Relaxed crystal structures

Sn2IF3 (C2221), relaxed in r2SCAN:
{"group": "C222_1", "cell": {"a": 4.418, "b": 14.118, "c": 9.009}, "sites": [["Sn", "8c", 0.0527, 0.141, 0.0382], ["I", "4b", 0, 0.4988, 0.25], ["F", "4b", 0, 0.2068, 0.25], ["F", "8c", -0.008, 0.2884, 0.9591]]}

Sn2ClF3 (P213), relaxed in r2SCAN:
{"group": "P2_13", "cell": {"a": 7.828}, "sites": [["Sn", "4a", 0.0994, 0.0994, 0.0994], ["Sn", "4a", 0.4328, 0.4328, 0.4328], ["Cl", "4a", 0.7608, 0.7608, 0.7608], ["F", "12b", 0.3687, 0.1168, 0.1244]]}

TlSnF3 (R3m), relaxed in r2SCAN:
{"group": "R3m", "cell": {"a": 7.053, "c": 7.23}, "sites": [["Sn", "3a", 0, 0, 0], ["Tl", "3a", 0, 0, 0.49], ["F", "9b", -0.1287, 0.1287, 0.195]]}

SnIF (P3m1), relaxed in r2SCAN:
{"group": "P3m1", "cell": {"a": 4.197, "c": 5.111}, "sites": [["Sn", "1a", 0, 0, 0], ["F", "1b", "1/3", "2/3", -0.0668], ["I", "1c", "2/3", "1/3", 0.4129]]}

Sn3PF3 (R3c), relaxed in r2SCAN:
{"group": "R3c", "cell": {"a": 11.52, "c": 7.646}, "sites": [["P", "6a", 0, 0, 0.5], ["Sn", "18b", 0.209, 0.0871, 0.2233], ["F", "18b", 0.2155, 0.2732, 0.1856]]}

SnIF (Ama2), relaxed in r2SCAN:
{"group": "Ama2", "cell": {"a": 4.448, "b": 12.544, "c": 6.522}, "sites": [["Sn", "4b", 0.25, 0.1244, 0], ["F", "4b", 0.25, -0.0535, 0.0233], ["I", "4b", 0.25, 0.1529, 0.4467]]}

SnBrF (Ama2), relaxed in r2SCAN:
{"group": "Ama2", "cell": {"a": 4.421, "b": 12.101, "c": 6.194}, "sites": [["Sn", "4b", 0.25, 0.128, 0], ["F", "4b", 0.25, -0.0555, 0.0283], ["Br", "4b", 0.25, 0.1536, 0.4293]]}

CsSnIF2 (Cm), relaxed in r2SCAN:
{"group": "Cm", "cell": {"a": 6.719, "b": 6.842, "c": 7.445, "beta": 68.84}, "sites": [["Sn", "2a", 0, 0, 0], ["I", "2a", 0.2446, 0, 0.2688], ["Cs", "2a", 0.6093, 0, 0.5905], ["F", "4b", 0.2053, 0.2011, -0.1711]]}

TlSnIF2 (Cm), relaxed in r2SCAN:
{"group": "Cm", "cell": {"a": 6.26, "b": 6.329, "c": 7.216, "beta": 68.53}, "sites": [["Sn", "2a", 0, 0, 0], ["I", "2a", 0.2606, 0, 0.2874], ["Tl", "2a", 0.6262, 0, 0.5876], ["F", "4b", 0.2373, 0.217, -0.1757]]}
